Relaxed structures from a DFT study of these cases:
- a 2-atom Ta cluster on Co(0001)
- a single Ta adatom on Co(0001)
- a 3-atom Ta cluster on Co(0001)
- a 4-atom Ta cluster on Co(0001)

They can include metastable forms and reference structures, such as a clean host or a free molecule. Learned potentials proposed many of the starting structures, and made any amorphous part.

A slab (Co64Ta, net moment 108.6 μB), relaxed in RPBE with the first 32 atoms held:
65
Lattice="10.0624 0 0 5.0312 8.7143 0 0 0 25.014" pbc="T T F"
Co 0 0 2.042
Co 2.516 0 2.042
Co 5.031 0 2.042
Co 7.547 0 2.042
Co 1.258 2.179 2.042
Co 3.773 2.179 2.042
Co 6.289 2.179 2.042
Co 8.804 2.179 2.042
Co 2.516 4.357 2.042
Co 5.031 4.357 2.042
Co 7.547 4.357 2.042
Co 10.062 4.357 2.042
Co 3.773 6.536 2.042
Co 6.289 6.536 2.042
Co 8.804 6.536 2.042
Co 11.32 6.536 2.042
Co 2.516 1.452 4.087
Co 5.031 1.452 4.087
Co 7.547 1.452 4.087
Co 10.062 1.452 4.087
Co 3.773 3.631 4.087
Co 6.289 3.631 4.087
Co 8.804 3.631 4.087
Co 11.32 3.631 4.087
Co 5.031 5.81 4.087
Co 7.547 5.81 4.087
Co 10.062 5.81 4.087
Co 12.578 5.81 4.087
Co 6.289 7.988 4.087
Co 8.804 7.988 4.087
Co 11.32 7.988 4.087
Co 13.836 7.988 4.087
Co 0.001 -0.001 6.191
Co 2.52 0.003 6.173
Co 7.545 0.003 6.173
Co 3.771 2.182 6.173
Co 6.294 2.182 6.173
Co 8.816 2.168 6.16
Co 11.312 2.167 6.16
Co 5.033 4.355 6.173
Co 7.543 4.372 6.16
Co 10.064 4.358 6.173
Co 12.584 4.372 6.16
Co 3.776 6.537 6.191
Co 6.289 6.537 6.191
Co 8.791 6.534 6.16
Co 11.336 6.534 6.16
Co 10.064 8.711 6.173
Co 2.518 1.452 8.134
Co 5.032 1.453 8.117
Co 7.546 1.452 8.134
Co 3.776 3.63 8.134
Co 6.288 3.631 8.134
Co 5.032 5.805 8.139
Co 6.294 7.991 8.139
Co 8.806 7.991 8.134
Co 11.321 7.991 8.134
Co 13.832 7.991 8.139
Co 10.064 1.477 8.176
Co 8.736 3.591 8.165
Co 11.391 3.591 8.165
Co 7.569 5.798 8.176
Co 12.558 5.798 8.176
Co 10.063 5.891 8.165
Ta 10.065 4.358 9.846

A slab (Co64Ta, net moment 114.1 μB), relaxed in r2SCAN+rVV10 with the first 32 atoms held:
65
Lattice="9.8556 0 0 4.9278 8.5352 0 0 0 24.5" pbc="T T F"
Co 0 0 2
Co 2.464 0 2
Co 4.928 0 2
Co 7.392 0 2
Co 1.232 2.134 2
Co 3.695 2.134 2
Co 6.16 2.134 2
Co 8.623 2.134 2
Co 2.464 4.268 2
Co 4.928 4.268 2
Co 7.392 4.268 2
Co 9.855 4.268 2
Co 3.695 6.402 2
Co 6.16 6.402 2
Co 8.623 6.402 2
Co 11.087 6.402 2
Co 2.464 1.422 4.003
Co 4.928 1.422 4.003
Co 7.392 1.422 4.003
Co 9.855 1.422 4.003
Co 3.695 3.556 4.003
Co 6.16 3.556 4.003
Co 8.623 3.556 4.003
Co 11.087 3.556 4.003
Co 4.928 5.691 4.003
Co 7.392 5.691 4.003
Co 9.855 5.691 4.003
Co 12.32 5.691 4.003
Co 6.16 7.824 4.003
Co 8.623 7.824 4.003
Co 11.087 7.824 4.003
Co 13.552 7.824 4.003
Co 2.466 0.001 6.069
Co 7.391 0.001 6.069
Co 3.692 2.137 6.07
Co 6.165 2.137 6.07
Co 8.635 2.121 6.056
Co 11.077 2.121 6.056
Co 4.928 4.267 6.069
Co 7.387 4.284 6.056
Co 9.856 4.268 6.081
Co 12.326 4.284 6.056
Co 3.7 6.404 6.091
Co 6.157 6.404 6.091
Co 8.608 6.399 6.056
Co 11.104 6.399 6.056
Co 4.928 8.531 6.091
Co 9.856 8.53 6.07
Co 2.467 1.42 7.996
Co 4.928 1.423 7.98
Co 7.389 1.42 7.996
Co 9.856 1.453 8.041
Co 8.562 3.521 8.012
Co 11.15 3.521 8.012
Co 3.7 3.556 7.996
Co 6.157 3.556 7.996
Co 4.928 5.686 8.002
Co 7.418 5.675 8.041
Co 12.294 5.675 8.042
Co 9.856 5.762 8.012
Co 6.164 7.826 8.003
Co 8.623 7.828 7.996
Co 11.089 7.828 7.996
Co 13.548 7.826 8.003
Ta 9.857 4.268 9.708

A slab (Co64Ta2, net moment 107 μB), relaxed in RPBE with the first 32 atoms held:
66
Lattice="10.0624 0 0 5.0312 8.7143 0 0 0 25.014" pbc="T T F"
Co 0 0 2.042
Co 2.516 0 2.042
Co 5.031 0 2.042
Co 7.547 0 2.042
Co 1.258 2.179 2.042
Co 3.773 2.179 2.042
Co 6.289 2.179 2.042
Co 8.804 2.179 2.042
Co 2.516 4.357 2.042
Co 5.031 4.357 2.042
Co 7.547 4.357 2.042
Co 10.062 4.357 2.042
Co 3.773 6.536 2.042
Co 6.289 6.536 2.042
Co 8.804 6.536 2.042
Co 11.32 6.536 2.042
Co 2.516 1.452 4.087
Co 5.031 1.452 4.087
Co 7.547 1.452 4.087
Co 10.062 1.452 4.087
Co 3.773 3.631 4.087
Co 6.289 3.631 4.087
Co 8.804 3.631 4.087
Co 11.32 3.631 4.087
Co 5.031 5.81 4.087
Co 7.547 5.81 4.087
Co 10.062 5.81 4.087
Co 12.578 5.81 4.087
Co 6.289 7.988 4.087
Co 8.804 7.988 4.087
Co 11.32 7.988 4.087
Co 13.836 7.988 4.087
Co 3.759 2.157 6.138
Co 8.82 2.157 6.139
Co 5.041 4.371 6.149
Co 7.539 4.37 6.15
Co 11.321 6.522 6.125
Co 0.002 0 6.186
Co 2.515 0 6.187
Co 1.258 2.174 6.182
Co 6.29 2.18 6.163
Co 10.071 4.361 6.167
Co 12.57 4.361 6.166
Co 3.792 6.53 6.174
Co 6.29 6.534 6.212
Co 8.788 6.53 6.175
Co 10.065 8.707 6.167
Co 12.577 8.707 6.166
Co 5.04 1.446 8.118
Co 7.539 1.445 8.118
Co 3.862 3.569 8.113
Co 6.289 3.638 8.143
Co 8.717 3.569 8.114
Co 6.289 7.985 8.149
Co 8.803 7.995 8.142
Co 11.32 8 8.136
Co 13.838 7.994 8.142
Co 2.518 1.47 8.164
Co 10.061 1.469 8.164
Co 5.016 5.796 8.197
Co 7.562 5.797 8.196
Co 10.071 5.907 8.188
Co 12.57 5.907 8.188
Co 11.321 3.601 8.279
Ta 2.779 4.434 9.899
Ta 9.805 4.432 9.899

A slab (Co64Ta2, net moment 112.9 μB), relaxed in r2SCAN+rVV10 with the first 32 atoms held:
66
Lattice="9.8556 0 0 4.9278 8.5352 0 0 0 24.5" pbc="T T F"
Co 0 0 2
Co 2.464 0 2
Co 4.928 0 2
Co 7.392 0 2
Co 1.232 2.134 2
Co 3.695 2.134 2
Co 6.16 2.134 2
Co 8.623 2.134 2
Co 2.464 4.268 2
Co 4.928 4.268 2
Co 7.392 4.268 2
Co 9.855 4.268 2
Co 3.695 6.402 2
Co 6.16 6.402 2
Co 8.623 6.402 2
Co 11.087 6.402 2
Co 2.464 1.422 4.003
Co 4.928 1.422 4.003
Co 7.392 1.422 4.003
Co 9.855 1.422 4.003
Co 3.695 3.556 4.003
Co 6.16 3.556 4.003
Co 8.623 3.556 4.003
Co 11.087 3.556 4.003
Co 4.928 5.691 4.003
Co 7.392 5.691 4.003
Co 9.855 5.691 4.003
Co 12.32 5.691 4.003
Co 6.16 7.824 4.003
Co 8.623 7.824 4.003
Co 11.087 7.824 4.003
Co 13.552 7.824 4.003
Co 3.68 2.107 6.029
Co 8.639 2.107 6.029
Co 11.088 6.395 6.006
Co 1.232 2.132 6.075
Co 6.16 2.139 6.07
Co 4.936 4.282 6.051
Co 7.384 4.282 6.051
Co 9.867 4.269 6.087
Co 12.308 4.269 6.087
Co 3.718 6.393 6.075
Co 6.16 6.398 6.116
Co 8.601 6.393 6.075
Co 4.932 8.528 6.081
Co 7.388 8.528 6.081
Co 9.856 8.523 6.068
Co 12.32 8.524 6.068
Co 2.469 1.439 8.014
Co 4.936 1.417 7.985
Co 7.384 1.417 7.985
Co 9.851 1.439 8.014
Co 3.773 3.496 7.962
Co 8.547 3.497 7.962
Co 6.16 3.559 8.021
Co 9.884 5.768 8.028
Co 12.291 5.768 8.029
Co 6.16 7.817 8.013
Co 8.62 7.825 8.004
Co 11.088 7.847 7.994
Co 13.555 7.825 8.004
Co 4.903 5.675 8.077
Co 7.416 5.676 8.076
Co 11.088 3.515 8.162
Ta 2.716 4.355 9.775
Ta 9.607 4.355 9.775

A slab (Co64Ta3, net moment 107.7 μB), relaxed in RPBE with the first 32 atoms held:
67
Lattice="10.0624 0 0 5.0312 8.7143 0 0 0 25.014" pbc="T T F"
Co 0 0 2.042
Co 2.516 0 2.042
Co 5.031 0 2.042
Co 7.547 0 2.042
Co 1.258 2.179 2.042
Co 3.773 2.179 2.042
Co 6.289 2.179 2.042
Co 8.804 2.179 2.042
Co 2.516 4.357 2.042
Co 5.031 4.357 2.042
Co 7.547 4.357 2.042
Co 10.062 4.357 2.042
Co 3.773 6.536 2.042
Co 6.289 6.536 2.042
Co 8.804 6.536 2.042
Co 11.32 6.536 2.042
Co 2.516 1.452 4.087
Co 5.031 1.452 4.087
Co 7.547 1.452 4.087
Co 10.062 1.452 4.087
Co 3.773 3.631 4.087
Co 6.289 3.631 4.087
Co 8.804 3.631 4.087
Co 11.32 3.631 4.087
Co 5.031 5.81 4.087
Co 7.547 5.81 4.087
Co 10.062 5.81 4.087
Co 12.578 5.81 4.087
Co 6.289 7.988 4.087
Co 8.804 7.988 4.087
Co 11.32 7.988 4.087
Co 13.836 7.988 4.087
Co 3.76 2.167 6.146
Co 8.82 2.166 6.145
Co 5.036 4.377 6.145
Co 7.544 4.377 6.145
Co 10.045 8.709 6.146
Co 12.597 8.708 6.145
Co 0.002 0 6.197
Co 2.515 0 6.197
Co 1.259 2.167 6.165
Co 6.29 2.179 6.162
Co 10.072 4.362 6.155
Co 12.57 4.362 6.155
Co 3.785 6.542 6.165
Co 6.29 6.538 6.197
Co 8.795 6.542 6.165
Co 11.321 6.526 6.155
Co 5.035 1.454 8.125
Co 7.545 1.454 8.126
Co 3.855 3.586 8.118
Co 6.289 3.628 8.126
Co 8.724 3.584 8.117
Co 6.29 7.989 8.145
Co 11.321 8.081 8.118
Co 2.524 1.464 8.166
Co 10.056 1.463 8.166
Co 11.32 3.585 8.235
Co 5.025 5.798 8.167
Co 7.553 5.799 8.167
Co 10.023 5.833 8.235
Co 12.618 5.833 8.235
Co 8.818 7.99 8.166
Co 13.823 7.989 8.167
Ta 2.677 4.264 10.035
Ta 9.9 4.265 10.033
Ta 11.322 6.723 10.035

A slab (Co64Ta3, net moment 107.6 μB), relaxed in RPBE with the first 32 atoms held:
67
Lattice="10.0624 0 0 5.0312 8.7143 0 0 0 25.014" pbc="T T F"
Co 0 0 2.042
Co 2.516 0 2.042
Co 5.031 0 2.042
Co 7.547 0 2.042
Co 1.258 2.179 2.042
Co 3.773 2.179 2.042
Co 6.289 2.179 2.042
Co 8.804 2.179 2.042
Co 2.516 4.357 2.042
Co 5.031 4.357 2.042
Co 7.547 4.357 2.042
Co 10.062 4.357 2.042
Co 3.773 6.536 2.042
Co 6.289 6.536 2.042
Co 8.804 6.536 2.042
Co 11.32 6.536 2.042
Co 2.516 1.452 4.087
Co 5.031 1.452 4.087
Co 7.547 1.452 4.087
Co 10.062 1.452 4.087
Co 3.773 3.631 4.087
Co 6.289 3.631 4.087
Co 8.804 3.631 4.087
Co 11.32 3.631 4.087
Co 5.031 5.81 4.087
Co 7.547 5.81 4.087
Co 10.062 5.81 4.087
Co 12.578 5.81 4.087
Co 6.289 7.988 4.087
Co 8.804 7.988 4.087
Co 11.32 7.988 4.087
Co 13.836 7.988 4.087
Co 6.293 2.197 6.144
Co 8.802 2.198 6.144
Co 3.792 6.53 6.143
Co 11.304 6.531 6.144
Co 5.045 8.703 6.144
Co 10.049 8.702 6.143
Co 7.548 0.001 6.161
Co 1.268 2.183 6.154
Co 3.766 2.185 6.153
Co 2.515 4.348 6.153
Co 5.041 4.364 6.163
Co 7.547 4.359 6.195
Co 10.053 4.363 6.163
Co 6.291 6.536 6.195
Co 8.804 6.536 6.195
Co 7.548 8.703 6.163
Co 5.111 1.408 8.118
Co 9.984 1.407 8.118
Co 7.548 1.45 8.126
Co 7.547 5.811 8.144
Co 12.578 5.903 8.118
Co 11.323 7.991 8.126
Co 13.833 7.989 8.126
Co 2.517 1.407 8.237
Co 6.284 3.621 8.165
Co 8.811 3.621 8.167
Co 3.814 3.654 8.237
Co 11.281 3.655 8.237
Co 5.02 5.811 8.167
Co 10.075 5.81 8.165
Co 6.284 7.998 8.165
Co 8.811 7.998 8.167
Ta 3.939 2.085 10.034
Ta 11.158 2.087 10.033
Ta 12.582 4.546 10.034

A slab (Co64Ta3, net moment 114.4 μB), relaxed in r2SCAN+rVV10 with the first 32 atoms held:
67
Lattice="9.8556 0 0 4.9278 8.5352 0 0 0 24.5" pbc="T T F"
Co 0 0 2
Co 2.464 0 2
Co 4.928 0 2
Co 7.392 0 2
Co 1.232 2.134 2
Co 3.695 2.134 2
Co 6.16 2.134 2
Co 8.623 2.134 2
Co 2.464 4.268 2
Co 4.928 4.268 2
Co 7.392 4.268 2
Co 9.855 4.268 2
Co 3.695 6.402 2
Co 6.16 6.402 2
Co 8.623 6.402 2
Co 11.087 6.402 2
Co 2.464 1.422 4.003
Co 4.928 1.422 4.003
Co 7.392 1.422 4.003
Co 9.855 1.422 4.003
Co 3.695 3.556 4.003
Co 6.16 3.556 4.003
Co 8.623 3.556 4.003
Co 11.087 3.556 4.003
Co 4.928 5.691 4.003
Co 7.392 5.691 4.003
Co 9.855 5.691 4.003
Co 12.32 5.691 4.003
Co 6.16 7.824 4.003
Co 8.623 7.824 4.003
Co 11.087 7.824 4.003
Co 13.552 7.824 4.003
Co 3.68 2.117 6.044
Co 8.64 2.118 6.044
Co 4.934 4.29 6.044
Co 7.386 4.29 6.044
Co 9.833 8.53 6.044
Co 12.342 8.53 6.044
Co 1.232 2.119 6.054
Co 6.16 2.134 6.078
Co 9.86 4.27 6.055
Co 12.315 4.27 6.055
Co 3.709 6.409 6.054
Co 6.16 6.407 6.098
Co 8.611 6.409 6.055
Co 11.088 6.397 6.055
Co 4.933 8.533 6.097
Co 7.387 8.532 6.097
Co 2.471 1.442 8.027
Co 4.931 1.424 8.012
Co 7.389 1.424 8.012
Co 9.848 1.442 8.027
Co 3.778 3.509 7.965
Co 8.542 3.51 7.965
Co 6.16 3.554 8.012
Co 4.915 5.674 8.028
Co 7.405 5.674 8.028
Co 6.16 7.824 8.01
Co 8.644 7.821 8.027
Co 13.531 7.821 8.028
Co 11.087 7.918 7.964
Co 11.088 3.525 8.063
Co 9.828 5.707 8.063
Co 12.347 5.706 8.062
Ta 2.61 4.185 9.911
Ta 9.712 4.186 9.912
Ta 11.09 6.569 9.912

A slab (Co64Ta4, net moment 107.2 μB), relaxed in RPBE with the first 32 atoms held:
68
Lattice="10.0624 0 0 5.0312 8.7143 0 0 0 25.014" pbc="T T F"
Co 0 0 2.042
Co 2.516 0 2.042
Co 5.031 0 2.042
Co 7.547 0 2.042
Co 1.258 2.179 2.042
Co 3.773 2.179 2.042
Co 6.289 2.179 2.042
Co 8.804 2.179 2.042
Co 2.516 4.357 2.042
Co 5.031 4.357 2.042
Co 7.547 4.357 2.042
Co 10.062 4.357 2.042
Co 3.773 6.536 2.042
Co 6.289 6.536 2.042
Co 8.804 6.536 2.042
Co 11.32 6.536 2.042
Co 2.516 1.452 4.087
Co 5.031 1.452 4.087
Co 7.547 1.452 4.087
Co 10.062 1.452 4.087
Co 3.773 3.631 4.087
Co 6.289 3.631 4.087
Co 8.804 3.631 4.087
Co 11.32 3.631 4.087
Co 5.031 5.81 4.087
Co 7.547 5.81 4.087
Co 10.062 5.81 4.087
Co 12.578 5.81 4.087
Co 6.289 7.988 4.087
Co 8.804 7.988 4.087
Co 11.32 7.988 4.087
Co 13.836 7.988 4.087
Co 3.766 2.162 6.118
Co 6.293 2.177 6.112
Co 12.56 4.36 6.118
Co 11.277 6.531 6.127
Co 13.836 6.541 6.111
Co 10.037 8.68 6.127
Co 0.011 0 6.174
Co 7.546 0 6.171
Co 1.27 2.186 6.191
Co 8.81 2.188 6.174
Co 7.537 4.35 6.21
Co 5.051 4.369 6.155
Co 10.042 4.351 6.176
Co 6.278 6.532 6.21
Co 8.778 6.521 6.197
Co 7.531 8.701 6.176
Co 5.106 1.391 8.059
Co 7.577 1.45 8.147
Co 3.792 3.643 8.08
Co 12.562 5.906 8.059
Co 11.323 7.99 8.123
Co 13.848 8.016 8.146
Co 2.623 1.411 8.229
Co 10.052 1.446 8.171
Co 6.306 3.533 8.237
Co 8.826 3.631 8.205
Co 11.338 3.745 8.229
Co 7.538 5.805 8.217
Co 10.059 5.818 8.155
Co 4.955 5.874 8.236
Co 6.3 8.008 8.205
Co 8.81 7.981 8.155
Ta 1.439 2.284 10.007
Ta 4.348 2.429 10.15
Ta 5.854 4.833 10.102
Ta 3.019 4.729 10.15

A slab (Co64Ta4, net moment 108.1 μB), relaxed in RPBE with the first 32 atoms held:
68
Lattice="10.0624 0 0 5.0312 8.7143 0 0 0 25.014" pbc="T T F"
Co 0 0 2.042
Co 2.516 0 2.042
Co 5.031 0 2.042
Co 7.547 0 2.042
Co 1.258 2.179 2.042
Co 3.773 2.179 2.042
Co 6.289 2.179 2.042
Co 8.804 2.179 2.042
Co 2.516 4.357 2.042
Co 5.031 4.357 2.042
Co 7.547 4.357 2.042
Co 10.062 4.357 2.042
Co 3.773 6.536 2.042
Co 6.289 6.536 2.042
Co 8.804 6.536 2.042
Co 11.32 6.536 2.042
Co 2.516 1.452 4.087
Co 5.031 1.452 4.087
Co 7.547 1.452 4.087
Co 10.062 1.452 4.087
Co 3.773 3.631 4.087
Co 6.289 3.631 4.087
Co 8.804 3.631 4.087
Co 11.32 3.631 4.087
Co 5.031 5.81 4.087
Co 7.547 5.81 4.087
Co 10.062 5.81 4.087
Co 12.578 5.81 4.087
Co 6.289 7.988 4.087
Co 8.804 7.988 4.087
Co 11.32 7.988 4.087
Co 13.836 7.988 4.087
Co 3.785 2.201 6.142
Co 6.282 2.201 6.143
Co 8.783 6.535 6.142
Co 11.344 6.535 6.143
Co 7.535 8.697 6.143
Co 12.594 8.696 6.142
Co 5.033 0.001 6.18
Co 8.824 2.191 6.153
Co 11.304 2.189 6.153
Co 10.064 4.338 6.153
Co 2.522 4.361 6.175
Co 5.033 4.361 6.202
Co 7.544 4.362 6.175
Co 3.778 6.535 6.203
Co 6.288 6.535 6.202
Co 5.033 8.709 6.175
Co 2.589 1.412 8.055
Co 7.476 1.411 8.055
Co 10.063 5.894 8.056
Co 5.032 1.452 8.151
Co 3.764 3.62 8.172
Co 6.302 3.619 8.172
Co 5.032 5.81 8.153
Co 7.564 5.807 8.172
Co 12.562 5.806 8.172
Co 6.295 8.005 8.172
Co 8.807 7.989 8.151
Co 11.32 7.99 8.151
Co 13.832 8.004 8.172
Co 10.062 1.411 8.26
Co 8.77 3.654 8.26
Co 11.358 3.652 8.259
Ta 1.468 2.055 10.105
Ta 8.593 2.061 10.104
Ta 10.067 4.601 10.105
Ta 10.064 2.906 12.055

A slab (Co64Ta4, net moment 113.6 μB), relaxed in r2SCAN+rVV10 with the first 32 atoms held:
68
Lattice="9.8556 0 0 4.9278 8.5352 0 0 0 24.5" pbc="T T F"
Co 0 0 2
Co 2.464 0 2
Co 4.928 0 2
Co 7.392 0 2
Co 1.232 2.134 2
Co 3.695 2.134 2
Co 6.16 2.134 2
Co 8.623 2.134 2
Co 2.464 4.268 2
Co 4.928 4.268 2
Co 7.392 4.268 2
Co 9.855 4.268 2
Co 3.695 6.402 2
Co 6.16 6.402 2
Co 8.623 6.402 2
Co 11.087 6.402 2
Co 2.464 1.422 4.003
Co 4.928 1.422 4.003
Co 7.392 1.422 4.003
Co 9.855 1.422 4.003
Co 3.695 3.556 4.003
Co 6.16 3.556 4.003
Co 8.623 3.556 4.003
Co 11.087 3.556 4.003
Co 4.928 5.691 4.003
Co 7.392 5.691 4.003
Co 9.855 5.691 4.003
Co 12.32 5.691 4.003
Co 6.16 7.824 4.003
Co 8.623 7.824 4.003
Co 11.087 7.824 4.003
Co 13.552 7.824 4.003
Co 3.686 2.121 6.019
Co 6.16 2.127 6.016
Co 12.303 4.266 6.019
Co 11.034 6.394 6.029
Co 13.546 6.405 6.016
Co 9.822 8.493 6.029
Co 8.624 2.137 6.078
Co 11.083 2.131 6.092
Co 4.944 4.277 6.074
Co 7.377 4.26 6.11
Co 9.829 4.256 6.066
Co 6.145 6.393 6.111
Co 8.587 6.38 6.099
Co 4.931 8.534 6.078
Co 7.368 8.518 6.066
Co 12.308 8.529 6.079
Co 4.981 1.356 7.917
Co 3.688 3.551 7.942
Co 12.288 5.769 7.917
Co 7.41 1.41 8.017
Co 9.841 1.415 8.044
Co 9.837 5.687 8.016
Co 8.612 7.809 8.016
Co 11.078 7.819 8.002
Co 13.549 7.846 8.017
Co 2.546 1.386 8.056
Co 6.152 3.461 8.074
Co 8.63 3.543 8.06
Co 11.097 3.646 8.056
Co 4.841 5.731 8.075
Co 7.363 5.674 8.096
Co 6.151 7.836 8.06
Ta 1.501 2.288 9.914
Ta 4.291 2.361 10.041
Ta 2.959 4.669 10.041
Ta 5.701 4.714 10.001

A slab (Co64Ta4, net moment 113.7 μB), relaxed in r2SCAN+rVV10 with the first 32 atoms held:
68
Lattice="9.8556 0 0 4.9278 8.5352 0 0 0 24.5" pbc="T T F"
Co 0 0 2
Co 2.464 0 2
Co 4.928 0 2
Co 7.392 0 2
Co 1.232 2.134 2
Co 3.695 2.134 2
Co 6.16 2.134 2
Co 8.623 2.134 2
Co 2.464 4.268 2
Co 4.928 4.268 2
Co 7.392 4.268 2
Co 9.855 4.268 2
Co 3.695 6.402 2
Co 6.16 6.402 2
Co 8.623 6.402 2
Co 11.087 6.402 2
Co 2.464 1.422 4.003
Co 4.928 1.422 4.003
Co 7.392 1.422 4.003
Co 9.855 1.422 4.003
Co 3.695 3.556 4.003
Co 6.16 3.556 4.003
Co 8.623 3.556 4.003
Co 11.087 3.556 4.003
Co 4.928 5.691 4.003
Co 7.392 5.691 4.003
Co 9.855 5.691 4.003
Co 12.32 5.691 4.003
Co 6.16 7.824 4.003
Co 8.623 7.824 4.003
Co 11.087 7.824 4.003
Co 13.552 7.824 4.003
Co 3.707 2.158 6.041
Co 6.15 2.158 6.04
Co 8.599 6.399 6.041
Co 11.114 6.399 6.04
Co 7.378 8.515 6.041
Co 12.336 8.515 6.04
Co 4.929 0.001 6.093
Co 8.64 2.144 6.058
Co 11.073 2.144 6.058
Co 9.856 4.25 6.058
Co 2.466 4.269 6.072
Co 4.929 4.274 6.101
Co 7.391 4.269 6.072
Co 3.702 6.399 6.101
Co 6.155 6.399 6.101
Co 4.929 8.534 6.072
Co 2.542 1.378 7.911
Co 7.314 1.378 7.911
Co 9.857 5.78 7.911
Co 4.928 1.42 8.03
Co 3.68 3.545 8.033
Co 6.177 3.545 8.033
Co 4.929 5.691 8.017
Co 7.411 5.682 8.033
Co 12.301 5.683 8.033
Co 6.163 7.845 8.033
Co 8.627 7.826 8.03
Co 11.085 7.826 8.03
Co 13.55 7.845 8.033
Co 9.857 1.398 8.109
Co 8.603 3.569 8.109
Co 11.11 3.57 8.108
Ta 1.451 2.008 9.953
Ta 8.406 2.007 9.953
Ta 9.856 4.52 9.954
Ta 9.856 2.845 11.883
